Relaxed structures from a DFT study of an O vacancy near the interface of amorphous SiO2 on amorphous InGaZnO4

They can include metastable forms and reference structures, such as a clean host or a free molecule. Learned potentials proposed many of the starting structures, and made any amorphous part.

A reaction's end (Ga20H2In20O149Si35Zn20, charge +2), relaxed in r2SCAN:
246
Lattice="11 0 0 0 11 0 0 0 26.3236" pbc="T T T"
O 6.892 4.53 0.032
Si 9.332 10.085 0.103
O 7.636 9.968 0.17
O 4.709 10.261 0.173
O 6.721 1.886 0.417
O 9.778 0.548 0.481
O 1.566 7.457 0.519
Zn 8.839 2.139 0.608
O 4.641 3.756 0.583
Zn 0.477 5.776 0.566
Ga 6.284 0.148 0.719
O 2.148 2.499 0.727
O 2.032 10.393 0.808
In 5.431 5.796 0.944
O 9.578 6.001 1.022
O 6.683 7.459 1.177
O 10.019 9.031 1.161
Zn 3.018 3.885 1.948
In 8.678 7.565 1.918
Ga 0.925 8.756 1.855
In 1.86 1.011 2.176
O 9.078 3.231 2.182
O 1.093 4.752 2.202
O 6.066 10.831 2.493
Zn 4.593 9.426 2.594
O 4.313 5.434 2.687
O 2.689 8.482 2.814
Ga 10.708 3.647 2.862
O 10.96 7.51 3.081
O 6.03 2.893 3.179
O 0.711 10.277 3.15
O 3.491 10.963 3.285
O 0.504 2.078 3.388
O 3.177 2.571 3.426
Zn 7.875 2.501 3.454
Zn 3.675 7.033 3.708
O 8.186 8.576 3.687
Ga 5.565 4.553 3.79
Zn 7.4 10.315 3.841
O 7.025 5.68 3.923
Zn 0.831 5.95 3.863
In 5.016 1.251 3.959
Ga 2.249 9.862 4.122
O 8.565 0.848 4.233
O 5.13 8.29 4.179
O 10.364 4.581 4.497
In 10.647 0.631 4.647
Zn 6.828 7.466 4.809
In 9.996 8.224 4.788
O 2.43 6.192 4.944
Ga 2.525 2.251 5.123
O 6.161 10.957 5.258
O 1.756 0.592 5.394
In 8.411 4.989 5.365
O 4.778 4.636 5.458
O 7.305 3.202 5.607
O 2.667 9.059 5.691
O 10.582 9.881 5.803
O 4.236 1.946 5.894
O 8.637 7.002 5.89
Zn 5.012 9.391 5.876
O 0.238 7.059 6.118
In 7.909 1.244 6.325
O 10.116 1.882 6.306
O 1.85 3.598 6.251
Zn 10.857 3.678 6.276
Ga 3.145 4.986 6.254
Ga 1.96 7.553 6.482
Ga 5.641 3.524 6.706
O 6.18 7.976 6.819
In 1.951 10.519 7.229
O 9.448 4.806 7.314
O 3.19 6.451 7.408
Ga 9.997 6.681 7.465
O 4.247 10.172 7.531
O 8.102 10.51 7.495
Ga 4.474 0.996 7.585
O 6.111 1.841 7.579
Zn 9.978 9.875 7.642
O 6.521 4.941 7.687
Ga 7.482 8.786 7.836
O 3.976 3.937 7.913
Zn 5.312 6.615 7.979
O 2.738 1.272 8.226
O 1.642 8.637 8.182
Zn 10.367 1.688 8.308
O 9.197 8.15 8.317
O 8.484 2.234 8.417
Ga 2.408 3.047 8.481
O 0.29 10.993 8.501
Ga 7.955 4.051 8.552
O 0.392 6.192 8.736
O 0.575 3.248 8.785
Ga 6.819 1.454 9.322
In 2.293 6.984 9.389
O 4.389 7.63 9.467
Ga 10.783 4.718 9.588
O 6.809 9.037 9.555
In 4.742 9.635 9.64
O 5.038 0.716 9.681
Zn 4.898 4.202 9.8
O 6.636 3.273 9.895
O 8.956 4.799 9.961
Zn 0.953 9.645 9.961
O 3.157 3.067 10.287
O 3.449 5.62 10.613
O 6.239 5.929 10.581
In 8.365 9.656 10.737
O 7.681 0.68 10.768
O 2.845 10.147 10.751
O 10.348 10.249 10.945
In 3.221 1.145 10.959
O 1.411 8.002 11.105
Ga 7.935 5.773 11.219
Ga 4.791 6.79 11.247
O 0.525 4.985 11.295
O 9.766 2.377 11.534
Zn 2.366 4.309 11.535
O 9.021 7.197 11.623
In 7.727 2.627 11.693
Ga 10.65 0.798 11.891
O 1.282 1.646 12.101
O 4.757 8.495 12.05
O 5.741 2.463 12.325
In 0.156 6.901 12.351
Zn 10.511 3.817 12.455
O 7.699 4.551 12.614
In 2.71 8.919 12.71
O 7.547 9.483 12.682
O 3.666 1.071 13.069
O 4.571 5.739 13.159
Zn 8.501 7.928 13.364
O 9.979 0.079 13.523
Si 5.165 1.526 13.545
O 2.425 4.196 13.488
O 2.173 6.865 13.454
Ga 5.769 9.21 13.494
Zn 7.96 0.168 13.595
O 5.99 0.133 13.73
In 5.933 4.248 13.741
O 10.236 5.454 13.664
O 10.347 8.352 13.708
O 1.363 10.069 13.782
In 2.046 2.079 14.002
O 8.184 2.051 14.048
Si 3.113 5.637 13.957
Si 10.838 9.822 14.2
O 6.78 7.73 14.343
O 10.764 3.08 14.451
O 4.136 9.189 14.519
O 5.112 2.607 14.736
Si 10.364 4.662 15.036
Si 9.299 2.456 15.11
O 6.799 5.303 15.449
O 3.443 5.614 15.547
O 8.994 3.992 15.696
H 7.57 4.73 15.726
Si 7.141 6.918 15.7
O 10.361 9.918 15.76
H 8.605 6.982 15.898
O 2.064 2.172 15.97
O 0.249 5.386 16.118
Si 4.035 9.725 16.069
O 9.714 1.432 16.251
O 5.407 10.53 16.336
O 2.764 10.674 16.341
O 7.908 10.649 16.614
Si 9.51 10.881 16.735
O 6.384 7.459 16.974
Si 2.473 1.098 17.092
O 4.609 3.808 17.064
Si 3.619 5.067 17.073
O 4.007 8.525 17.146
Si 6.514 0.141 17.321
O 6.36 1.758 17.379
O 2.168 4.736 17.715
Si 0.67 5.338 17.692
O 3.798 1.497 17.944
Si 5.036 2.535 17.949
Si 5.06 7.572 17.914
O 4.344 6.146 18.034
O 1.271 0.971 18.151
O 0.642 6.869 18.22
O 10.004 10.669 18.238
O 10.613 4.428 18.502
O 6.382 10.588 18.83
Si 10.99 0.664 19.065
O 10.09 1.981 19.335
O 5.653 8.12 19.317
O 5.392 3.047 19.442
O 2.601 8.034 19.624
Si 1.149 7.314 19.693
Si 10.363 3.491 19.811
Si 5.786 9.618 19.973
O 3.154 4.009 20.43
O 0.139 8.353 20.415
O 4.257 9.938 20.414
O 0.456 10.98 20.431
O 1.293 5.958 20.549
O 0.696 3.438 20.708
Si 4.728 3.813 20.692
O 9.13 4.056 20.711
O 5.327 5.308 20.892
Si 3.301 8.736 20.922
Si 1.794 4.531 21.104
Si 0.599 9.643 21.313
O 6.66 9.733 21.311
O 4.061 7.574 21.76
O 2.125 9.398 21.799
O 4.946 2.962 22.042
Si 5.048 6.344 22.105
Si 8.82 3.917 22.299
O 7.53 2.987 22.539
O 6.492 6.941 22.462
O 10.746 9.821 22.642
O 1.95 4.7 22.693
Si 6.694 10.331 22.839
O 6.031 0.802 22.925
O 8.903 8.005 22.876
Si 6.096 2.4 23.024
O 10.161 3.374 23.015
O 8.544 5.365 23.031
O 8.272 10.564 23.151
Si 7.87 6.837 23.252
O 4.412 5.498 23.358
Si 9.407 9.458 23.418
Si 2.95 5.012 23.91
O 6.01 9.344 23.897
O 5.775 2.889 24.537
Si 10.572 3.395 24.586
O 2.397 6.295 24.745
O 0.737 2.301 24.825
O 2.979 3.64 24.785
O 7.602 6.883 24.862
O 9.734 9.444 24.992
O 2.846 9.049 25.089
O 2.995 0.879 25.16
O 10.916 4.885 25.182
O 9.132 3.137 25.332
Si 2.244 2.328 25.432
In 8.725 5.23 25.67
Si 2.774 7.537 25.718
In 6.214 8.411 25.666
Si 3.13 10.431 25.924
Si 5.946 3.207 26.11
O 4.328 7.262 26.212

A reaction's end (Ga20H2In20O149Si35Zn20, charge +2), relaxed in r2SCAN:
246
Lattice="11 0 0 0 11 0 0 0 26.3236" pbc="T T T"
O 6.885 4.572 0.005
Si 9.335 10.115 0.099
O 4.74 10.308 0.114
O 7.639 9.992 0.157
O 6.725 1.918 0.401
O 9.77 0.582 0.468
O 1.557 7.496 0.525
Zn 8.851 2.183 0.598
O 4.646 3.78 0.576
Zn 0.468 5.804 0.558
Ga 6.298 0.181 0.725
O 2.159 2.519 0.735
O 2.085 10.43 0.837
In 5.416 5.827 0.934
O 9.568 6.057 0.986
O 6.639 7.512 1.168
O 10.018 9.067 1.167
In 8.645 7.599 1.886
Ga 0.934 8.763 1.882
Zn 3.035 3.891 1.968
In 1.937 1.028 2.208
O 9.093 3.284 2.163
O 1.111 4.768 2.175
O 6.095 10.814 2.496
O 4.334 5.431 2.699
Zn 4.662 9.4 2.666
Ga 10.74 3.644 2.84
O 2.752 8.478 2.819
O 10.995 7.531 3.098
O 6.033 2.873 3.17
O 0.754 10.257 3.189
O 0.505 2.056 3.335
O 3.552 10.951 3.346
Zn 7.898 2.545 3.444
O 3.189 2.553 3.452
Zn 3.704 7.023 3.737
O 8.183 8.553 3.67
Ga 5.595 4.54 3.789
Zn 0.86 5.958 3.842
Zn 7.492 10.324 3.811
O 7.052 5.661 3.92
In 5.089 1.226 4.017
Ga 2.302 9.836 4.137
O 8.594 0.889 4.184
O 5.164 8.262 4.258
O 10.424 4.588 4.471
In 10.675 0.629 4.628
Zn 6.88 7.439 4.848
In 9.992 8.226 4.796
O 2.444 6.175 4.948
Ga 2.587 2.201 5.169
O 6.281 10.921 5.281
O 1.754 0.568 5.439
In 8.463 4.958 5.354
O 4.823 4.591 5.471
O 7.362 3.177 5.565
O 2.632 9.041 5.72
O 10.153 9.977 5.805
O 4.277 1.868 5.941
O 8.655 6.962 5.874
Zn 5.123 9.377 5.928
O 0.241 7.121 6.145
Zn 10.938 3.705 6.244
Ga 3.19 4.974 6.24
In 7.991 1.211 6.301
O 10.178 1.914 6.251
O 1.928 3.572 6.269
Ga 1.978 7.524 6.516
Ga 5.72 3.495 6.719
O 6.254 7.978 6.91
O 9.527 4.777 7.281
In 2.096 10.517 7.28
O 3.17 6.393 7.428
Ga 10.005 6.666 7.478
O 4.296 10.153 7.534
O 6.233 1.843 7.561
Ga 4.617 0.971 7.692
O 6.628 4.886 7.698
Zn 9.951 9.936 7.733
O 7.95 10.649 7.854
O 4.104 3.92 7.961
Zn 5.437 6.534 8.038
Ga 7.492 8.806 7.992
Zn 10.538 1.727 8.234
O 1.703 8.623 8.22
O 9.225 8.176 8.291
O 0.38 0.004 8.432
O 2.866 1.275 8.366
O 8.651 2.17 8.387
Ga 2.534 3.079 8.54
Ga 8.045 3.949 8.561
O 0.702 3.269 8.781
O 0.379 6.208 8.782
Ga 7.129 1.159 9.239
In 2.304 6.952 9.413
O 4.442 7.558 9.435
O 5.224 0.61 9.627
Ga 10.842 4.684 9.617
O 6.845 8.836 9.731
In 4.812 9.557 9.694
Zn 5.108 4.004 9.822
O 6.823 3.073 9.873
O 9.001 4.864 9.892
Zn 0.978 9.585 9.911
O 3.311 3.1 10.358
O 6.177 5.732 10.553
O 2.905 10.08 10.695
O 10.308 10.109 10.746
O 3.322 5.73 10.77
O 7.806 0.471 10.879
In 3.228 1.104 10.851
In 8.387 9.356 11.003
Ga 7.919 5.679 11.179
Ga 4.801 6.759 11.209
O 1.395 8.01 11.16
O 9.826 2.401 11.3
O 0.602 4.901 11.304
Ga 10.527 0.727 11.61
In 7.795 2.466 11.701
Zn 2.459 4.262 11.661
O 8.903 7.154 11.719
O 1.266 1.355 11.84
O 4.748 8.476 12.036
O 5.696 2.308 12.217
In 0.191 6.823 12.329
Zn 10.7 3.653 12.504
O 7.714 4.458 12.557
In 2.687 8.987 12.674
O 3.599 0.953 13
O 7.544 9.214 12.998
O 4.739 5.799 13.117
O 9.871 10.909 13.251
Si 5.09 1.416 13.483
In 5.901 4.051 13.5
O 2.296 6.995 13.548
Ga 5.68 9.128 13.55
O 5.936 0.03 13.648
Zn 7.897 0.081 13.619
O 2.625 4.316 13.604
O 10.421 5.344 13.592
Zn 8.474 7.649 13.638
O 10.393 8.265 13.707
O 1.285 10.168 13.838
In 1.712 1.397 13.922
O 8.196 1.978 13.915
Si 3.265 5.756 13.861
O 10.852 2.517 14.057
Si 10.719 9.796 14.114
O 6.244 7.589 14.546
O 3.985 9.271 14.535
O 5.159 2.497 14.669
Si 9.441 2.447 14.859
H 8.61 6.431 14.942
Si 9.719 5.375 15.025
O 6.51 5.086 15.311
O 9.075 3.952 15.404
O 3.998 5.961 15.546
Si 5.712 6.51 15.571
O 10.168 9.971 15.64
O 2.149 2.007 15.777
H 6.543 4.462 16.051
Si 3.944 9.743 16.102
O 9.657 1.507 16.151
O 10.654 5.912 16.199
O 5.278 10.617 16.339
O 2.645 10.577 16.544
O 7.796 10.769 16.558
Si 9.406 10.99 16.644
Si 2.395 1.111 17.068
O 4.477 3.927 17.072
O 1.921 4.935 17.07
Si 3.495 5.19 17.072
O 6.037 6.872 17.093
O 4.035 8.486 17.114
Si 6.416 0.233 17.288
O 6.234 1.85 17.371
Si 0.47 5.565 17.54
O 3.68 1.594 17.956
Si 4.917 2.614 17.953
O 1.16 1.142 18.096
Si 4.873 7.5 18.07
O 9.923 10.775 18.145
O 0.718 6.989 18.25
O 3.899 6.203 18.26
O 10.625 4.555 18.471
O 6.335 10.638 18.79
Si 10.888 0.773 18.996
O 10.005 2.1 19.292
O 5.62 8.162 19.328
O 5.334 3.173 19.41
Si 1.189 7.401 19.733
O 2.625 8.162 19.679
Si 10.322 3.606 19.764
Si 5.784 9.684 19.965
O 0.36 0.06 20.352
O 3.088 4.025 20.38
O 0.156 8.424 20.441
O 4.278 10.038 20.446
O 1.334 6.047 20.585
O 0.638 3.529 20.681
Si 4.666 3.908 20.68
O 9.107 4.178 20.689
O 5.19 5.433 20.872
Si 3.29 8.879 20.987
Si 1.76 4.584 21.101
Si 0.561 9.765 21.285
O 6.692 9.79 21.28
O 4.031 7.712 21.84
O 2.096 9.592 21.792
O 4.934 3.062 22.022
Si 4.995 6.443 22.129
Si 8.81 3.997 22.279
O 6.473 6.979 22.439
O 7.515 3.067 22.503
O 10.699 9.931 22.61
O 1.951 4.709 22.687
Si 6.681 10.395 22.815
O 6.014 0.87 22.85
O 8.874 8.08 22.863
Si 6.086 2.468 22.991
O 10.145 3.435 22.993
O 8.537 5.436 23.036
Si 7.848 6.907 23.246
O 8.245 10.636 23.177
O 4.382 5.572 23.372
Si 9.387 9.529 23.415
Si 2.924 5.059 23.918
O 5.984 9.399 23.857
O 5.773 2.924 24.516
Si 10.561 3.44 24.568
O 2.352 6.348 24.732
O 0.731 2.354 24.818
O 2.967 3.694 24.8
O 7.572 6.949 24.853
O 9.745 9.486 24.982
O 2.834 9.094 25.09
O 2.982 0.92 25.15
O 10.903 4.931 25.163
O 9.122 3.178 25.311
Si 2.236 2.369 25.439
In 8.712 5.278 25.64
In 6.172 8.476 25.649
Si 2.754 7.579 25.713
Si 3.145 10.475 25.921
Si 5.949 3.237 26.094
O 4.309 7.285 26.186

A reaction's end (Ga20H2In20O149Si35Zn20, charge +2), relaxed in r2SCAN:
246
Lattice="11 0 0 0 11 0 0 0 26.3236" pbc="T T T"
O 6.876 4.548 0.011
Si 9.326 10.093 0.115
O 4.724 10.285 0.119
O 7.631 9.981 0.172
O 6.717 1.901 0.41
O 9.774 0.561 0.468
O 1.552 7.475 0.516
Zn 8.835 2.153 0.6
O 4.629 3.766 0.569
Zn 0.465 5.786 0.572
Ga 6.28 0.164 0.719
O 2.138 2.514 0.715
O 2.057 10.42 0.803
In 5.414 5.809 0.936
O 9.566 6.018 1.018
O 6.671 7.469 1.166
O 10.006 9.043 1.18
Zn 3.007 3.89 1.949
In 8.661 7.572 1.927
Ga 0.913 8.749 1.877
In 1.866 1.019 2.175
O 9.063 3.234 2.18
O 1.078 4.752 2.198
O 6.058 10.821 2.488
Zn 4.594 9.418 2.623
O 4.305 5.432 2.681
O 2.685 8.48 2.817
Ga 10.697 3.64 2.862
O 10.952 7.504 3.094
O 0.713 10.278 3.14
O 6.021 2.886 3.168
O 3.494 10.958 3.292
O 0.489 2.068 3.376
O 3.165 2.565 3.419
Zn 7.869 2.501 3.465
Zn 3.661 7.026 3.714
O 8.177 8.571 3.697
Ga 5.56 4.548 3.783
Zn 7.397 10.312 3.845
O 7.022 5.67 3.917
Zn 0.817 5.937 3.873
In 5.017 1.246 3.963
Ga 2.242 9.866 4.128
O 8.56 0.842 4.236
O 5.126 8.271 4.189
O 10.355 4.57 4.496
In 10.642 0.621 4.646
Zn 6.824 7.45 4.822
In 9.983 8.202 4.81
O 2.418 6.182 4.944
Ga 2.525 2.244 5.124
O 6.153 10.947 5.258
O 1.756 0.584 5.386
In 8.402 4.979 5.371
O 4.772 4.627 5.451
O 7.298 3.184 5.596
O 2.654 9.045 5.691
O 10.603 9.863 5.797
O 4.237 1.941 5.893
O 8.615 6.991 5.896
Zn 5.013 9.377 5.881
O 0.226 7.029 6.141
O 1.846 3.589 6.244
In 7.91 1.236 6.339
O 10.116 1.867 6.309
Zn 10.853 3.666 6.283
Ga 3.142 4.977 6.256
Ga 1.949 7.541 6.483
Ga 5.632 3.511 6.702
O 6.169 7.959 6.831
In 1.946 10.506 7.224
O 9.442 4.786 7.305
O 3.178 6.439 7.409
Ga 10.004 6.645 7.504
O 4.237 10.162 7.523
O 8.113 10.476 7.465
Ga 4.474 0.986 7.59
O 6.108 1.836 7.589
Zn 9.986 9.851 7.639
O 6.523 4.923 7.678
Ga 7.488 8.761 7.832
O 3.974 3.933 7.909
Zn 5.32 6.589 7.997
O 2.735 1.262 8.217
O 1.631 8.618 8.186
Zn 10.364 1.676 8.319
O 9.201 8.127 8.319
O 8.476 2.218 8.415
Ga 2.41 3.036 8.485
O 0.291 10.982 8.489
Ga 7.951 4.037 8.555
O 0.577 3.234 8.783
O 0.38 6.153 8.79
Ga 6.801 1.465 9.35
In 2.29 6.962 9.387
O 4.386 7.603 9.474
O 6.804 9.033 9.547
Ga 10.776 4.664 9.645
In 4.735 9.613 9.617
O 5.031 0.699 9.677
Zn 4.897 4.176 9.818
O 6.645 3.274 9.918
O 8.944 4.822 9.94
Zn 0.949 9.634 9.954
O 3.176 3.048 10.278
O 3.426 5.608 10.634
O 6.23 5.921 10.572
In 8.346 9.676 10.732
O 2.854 10.095 10.726
O 7.671 0.686 10.785
In 3.194 1.108 10.946
O 10.33 10.233 10.905
O 1.404 7.978 11.116
Ga 7.924 5.757 11.216
Ga 4.782 6.761 11.261
O 9.803 2.412 11.443
O 0.502 4.932 11.352
Zn 2.358 4.261 11.531
O 9.004 7.192 11.624
In 7.773 2.624 11.736
Ga 10.626 0.805 11.847
O 1.313 1.524 11.997
O 4.741 8.473 12.065
O 5.761 2.454 12.346
In 0.12 6.868 12.3
Zn 10.571 3.76 12.6
O 7.713 4.566 12.631
In 2.691 8.891 12.696
O 7.523 9.49 12.687
O 3.648 1.05 13.057
O 4.589 5.737 13.168
Zn 8.508 7.97 13.34
O 9.944 10.977 13.45
Si 5.133 1.519 13.547
O 2.475 4.145 13.473
O 2.129 6.819 13.506
Ga 5.75 9.261 13.457
Zn 7.953 0.201 13.649
O 5.983 0.137 13.737
O 10.229 5.475 13.706
In 5.966 4.179 13.78
O 10.363 8.279 13.762
O 1.363 10.028 13.797
Si 3.125 5.593 13.925
In 1.955 2.016 13.985
O 8.259 2.08 14.038
O 10.894 2.68 14.166
Si 10.828 9.79 14.185
O 6.821 7.775 14.39
O 4.155 9.162 14.538
O 5.086 2.561 14.759
Si 9.516 2.46 14.999
Si 9.726 5.344 15.198
O 6.559 5.242 15.449
O 3.387 5.627 15.546
H 0.816 6.184 15.609
Si 6.666 6.768 15.601
O 9.187 3.937 15.681
H 8.84 6.463 15.657
O 10.362 9.904 15.748
O 2.15 2.127 15.967
O 0.17 5.66 16.126
Si 4.061 9.714 16.082
O 9.794 1.445 16.213
O 5.425 10.528 16.346
O 2.773 10.617 16.401
O 7.93 10.701 16.561
Si 9.537 10.923 16.696
O 6.448 7.426 17.011
Si 2.5 1.072 17.108
O 4.523 3.768 17.076
Si 3.608 5.062 17.057
O 4.068 8.489 17.142
Si 6.545 0.158 17.302
O 6.359 1.764 17.401
O 2.111 4.809 17.669
Si 0.658 5.448 17.79
O 3.817 1.451 17.992
Si 5.028 2.521 17.962
O 4.359 6.127 18.025
Si 5.09 7.553 17.957
O 1.293 0.966 18.174
O 0.656 6.989 18.248
O 10.001 10.699 18.215
O 10.547 4.537 18.474
O 6.462 10.557 18.802
Si 10.976 0.701 19.043
O 10.091 2.044 19.259
O 5.689 8.111 19.343
O 5.396 3.086 19.437
O 2.641 8.109 19.643
Si 1.191 7.402 19.733
Si 10.324 3.54 19.778
Si 5.853 9.63 19.968
O 3.137 3.998 20.405
O 4.33 9.983 20.405
O 0.378 0.05 20.452
O 1.333 5.99 20.491
O 0.179 8.411 20.472
O 0.668 3.509 20.654
Si 4.718 3.842 20.683
O 9.102 4.086 20.692
O 5.267 5.359 20.879
Si 3.341 8.825 20.94
Si 1.796 4.558 21.082
Si 0.614 9.733 21.341
O 6.726 9.748 21.304
O 4.059 7.643 21.788
O 2.165 9.539 21.775
O 4.944 2.999 22.036
Si 5.033 6.389 22.108
Si 8.812 3.953 22.29
O 6.492 6.958 22.442
O 7.522 3.028 22.534
O 1.945 4.742 22.665
O 10.784 9.851 22.69
Si 6.731 10.359 22.831
O 6.049 0.825 22.884
O 8.903 8.045 22.866
Si 6.093 2.423 23.013
O 10.156 3.406 22.997
O 8.552 5.407 23.006
Si 7.87 6.874 23.242
O 8.304 10.608 23.158
O 4.397 5.537 23.356
Si 9.423 9.485 23.434
Si 2.934 5.044 23.902
O 6.046 9.364 23.878
O 5.764 2.891 24.529
Si 10.561 3.418 24.575
O 2.375 6.327 24.731
O 0.727 2.325 24.807
O 2.959 3.668 24.766
O 7.596 6.907 24.849
O 9.729 9.438 25.009
O 2.987 0.905 25.137
O 2.835 9.071 25.078
O 10.904 4.907 25.174
O 9.12 3.157 25.318
Si 2.233 2.349 25.421
In 8.712 5.252 25.667
Si 2.758 7.562 25.714
In 6.202 8.439 25.664
Si 3.135 10.457 25.907
Si 5.938 3.217 26.102
O 4.313 7.279 26.201

A reaction's end (Ga20H2In20O149Si35Zn20, charge +2), relaxed in r2SCAN:
246
Lattice="11 0 0 0 11 0 0 0 26.3236" pbc="T T T"
O 6.899 4.532 0.043
Si 9.343 10.083 0.097
O 4.719 10.259 0.149
O 7.646 9.968 0.157
O 6.724 1.884 0.415
O 9.789 0.545 0.482
O 1.565 7.456 0.517
Zn 8.842 2.132 0.597
O 4.644 3.758 0.583
Zn 0.48 5.772 0.559
Ga 6.288 0.144 0.71
O 2.153 2.492 0.72
O 2.046 10.391 0.804
In 5.431 5.798 0.951
O 9.582 5.997 1.019
O 6.683 7.462 1.172
O 10.021 9.025 1.157
Zn 3.016 3.878 1.944
In 8.678 7.561 1.911
Ga 0.923 8.746 1.857
In 1.863 1.004 2.17
O 9.073 3.225 2.172
O 1.091 4.743 2.193
O 6.058 10.817 2.482
Zn 4.589 9.414 2.599
O 4.302 5.428 2.686
O 2.686 8.473 2.814
Ga 10.704 3.639 2.851
O 10.958 7.502 3.082
O 0.709 10.269 3.14
O 6.018 2.879 3.171
O 3.488 10.951 3.288
O 0.499 2.07 3.378
Zn 7.865 2.496 3.439
O 3.168 2.559 3.42
Zn 3.663 7.022 3.714
O 8.179 8.562 3.68
Ga 5.55 4.538 3.786
Zn 7.397 10.3 3.822
O 7.008 5.668 3.913
Zn 0.827 5.939 3.855
In 5.01 1.238 3.961
Ga 2.242 9.854 4.122
O 8.557 0.839 4.211
O 5.122 8.277 4.184
O 10.356 4.575 4.481
In 10.638 0.617 4.629
Zn 6.821 7.453 4.807
In 9.985 8.204 4.79
O 2.417 6.178 4.947
Ga 2.509 2.234 5.116
O 6.163 10.94 5.247
In 8.4 4.979 5.35
O 1.74 0.574 5.389
O 4.758 4.611 5.452
O 7.295 3.189 5.594
O 2.642 9.043 5.691
O 10.543 9.875 5.794
O 4.213 1.92 5.889
O 8.617 6.991 5.884
Zn 5.011 9.379 5.877
O 0.224 7.047 6.128
O 1.836 3.581 6.248
In 7.903 1.224 6.299
O 10.109 1.868 6.288
Zn 10.845 3.668 6.257
Ga 3.131 4.969 6.256
Ga 1.948 7.537 6.489
Ga 5.627 3.51 6.702
O 6.164 7.959 6.825
In 1.935 10.502 7.227
O 9.441 4.789 7.285
O 3.179 6.434 7.412
O 6.097 1.814 7.541
Ga 9.991 6.656 7.475
O 4.231 10.151 7.526
O 8.068 10.506 7.516
Ga 4.453 0.978 7.587
Zn 9.953 9.869 7.637
O 6.514 4.932 7.665
Ga 7.469 8.765 7.838
O 3.967 3.92 7.916
Zn 5.293 6.593 7.982
O 2.717 1.257 8.229
O 1.634 8.621 8.191
Zn 10.364 1.679 8.29
O 9.189 8.135 8.311
O 8.478 2.219 8.388
Ga 2.395 3.035 8.484
Ga 7.944 4.032 8.516
O 0.274 10.976 8.491
O 0.563 3.234 8.796
O 0.386 6.165 8.752
Ga 6.815 1.41 9.258
In 2.285 6.971 9.4
O 4.386 7.589 9.491
Ga 10.773 4.696 9.615
O 6.802 8.989 9.564
In 4.737 9.602 9.636
O 5.023 0.695 9.656
Zn 4.87 4.165 9.839
O 6.614 3.234 9.851
O 8.932 4.819 9.904
Zn 0.935 9.637 9.965
O 3.134 3.062 10.293
O 6.196 5.853 10.621
O 7.653 0.634 10.71
O 3.386 5.609 10.661
In 8.369 9.626 10.729
O 2.85 10.121 10.749
In 3.196 1.128 10.95
O 10.335 10.262 10.94
O 1.391 7.998 11.111
Ga 7.921 5.774 11.172
Ga 4.762 6.739 11.299
O 0.413 4.947 11.361
O 9.728 2.388 11.521
Zn 2.263 4.274 11.539
In 7.678 2.558 11.619
O 8.989 7.205 11.604
Ga 10.631 0.828 11.873
O 1.29 1.6 12.059
O 4.769 8.487 12.052
O 5.738 2.525 12.346
In 0.182 6.885 12.38
Zn 10.088 3.979 12.483
O 7.855 4.492 12.554
In 2.713 8.914 12.701
O 7.563 9.52 12.691
O 3.651 1.112 13.061
O 4.645 5.725 13.172
Zn 8.517 7.946 13.339
O 2.229 6.858 13.435
Ga 5.77 9.292 13.446
O 9.994 0.092 13.518
Si 5.14 1.565 13.549
O 2.463 4.203 13.485
Zn 7.979 0.202 13.642
O 5.99 0.178 13.689
O 10.352 8.364 13.694
In 6.08 4.208 13.811
O 10.185 5.56 13.753
O 1.379 10.053 13.792
Si 3.172 5.625 13.942
In 1.983 2.122 13.966
O 8.183 2.08 14.096
Si 10.847 9.832 14.19
O 10.764 3.119 14.389
O 6.84 7.848 14.392
O 4.174 9.194 14.528
O 5.124 2.604 14.764
Si 9.317 2.505 15.14
Si 10.391 4.676 15.066
O 6.683 5.335 15.421
O 3.476 5.646 15.546
Si 6.657 6.858 15.612
O 10.354 9.904 15.749
O 9.067 4.01 15.761
O 2.061 2.225 15.94
O 0.321 5.402 16.116
Si 4.05 9.775 16.062
O 9.779 1.436 16.229
H 8.829 7.315 16.193
O 5.438 10.549 16.334
O 2.79 10.743 16.293
H 8.691 6.591 16.358
O 7.935 10.68 16.622
Si 9.541 10.902 16.725
O 6.314 7.531 16.978
Si 2.49 1.159 17.059
O 4.661 3.858 17.076
Si 3.638 5.082 17.069
O 3.969 8.6 17.173
Si 6.538 0.167 17.325
O 6.389 1.779 17.39
O 2.201 4.718 17.721
Si 0.714 5.344 17.693
O 3.817 1.548 17.91
Si 5.07 2.569 17.943
O 4.31 6.193 18.04
Si 4.988 7.633 17.963
O 1.302 1.004 18.134
O 0.706 6.88 18.216
O 10.045 10.682 18.225
O 10.64 4.462 18.508
O 6.392 10.604 18.832
Si 0.025 0.688 19.048
O 10.116 2 19.318
O 5.642 8.154 19.34
O 5.411 3.06 19.448
O 2.644 8.06 19.643
Si 1.193 7.331 19.694
Si 10.376 3.51 19.803
Si 5.798 9.657 19.993
O 0.492 0 20.413
O 3.161 4 20.428
O 0.172 8.37 20.4
O 4.274 9.975 20.454
O 1.333 5.978 20.554
O 0.701 3.46 20.711
Si 4.737 3.823 20.694
O 9.137 4.063 20.702
O 5.313 5.329 20.892
Si 3.322 8.765 20.954
Si 1.81 4.54 21.105
Si 0.613 9.665 21.301
O 6.69 9.759 21.317
O 4.076 7.6 21.791
O 2.131 9.419 21.815
O 4.958 2.977 22.046
Si 5.056 6.357 22.116
Si 8.83 3.925 22.291
O 7.54 2.997 22.535
O 6.507 6.945 22.457
O 10.738 9.845 22.615
O 1.967 4.705 22.693
O 6.038 0.814 22.935
O 8.912 8.017 22.876
Si 6.705 10.345 22.851
Si 6.107 2.413 23.026
O 10.169 3.377 23.007
O 8.559 5.374 23.024
O 8.278 10.577 23.178
Si 7.884 6.844 23.25
O 4.424 5.508 23.37
Si 9.418 9.47 23.417
Si 2.962 5.012 23.914
O 6.012 9.345 23.891
O 5.789 2.904 24.539
Si 10.577 3.395 24.579
O 0.742 2.302 24.817
O 2.989 3.637 24.782
O 2.4 6.29 24.751
O 7.611 6.886 24.86
O 9.764 9.451 24.988
O 2.997 0.876 25.148
O 2.847 9.044 25.083
O 10.918 4.884 25.177
O 9.135 3.135 25.323
Si 2.249 2.324 25.425
In 8.727 5.227 25.667
Si 2.776 7.536 25.719
In 6.213 8.412 25.662
Si 3.137 10.428 25.914
Si 5.953 3.21 26.114
O 4.329 7.263 26.216
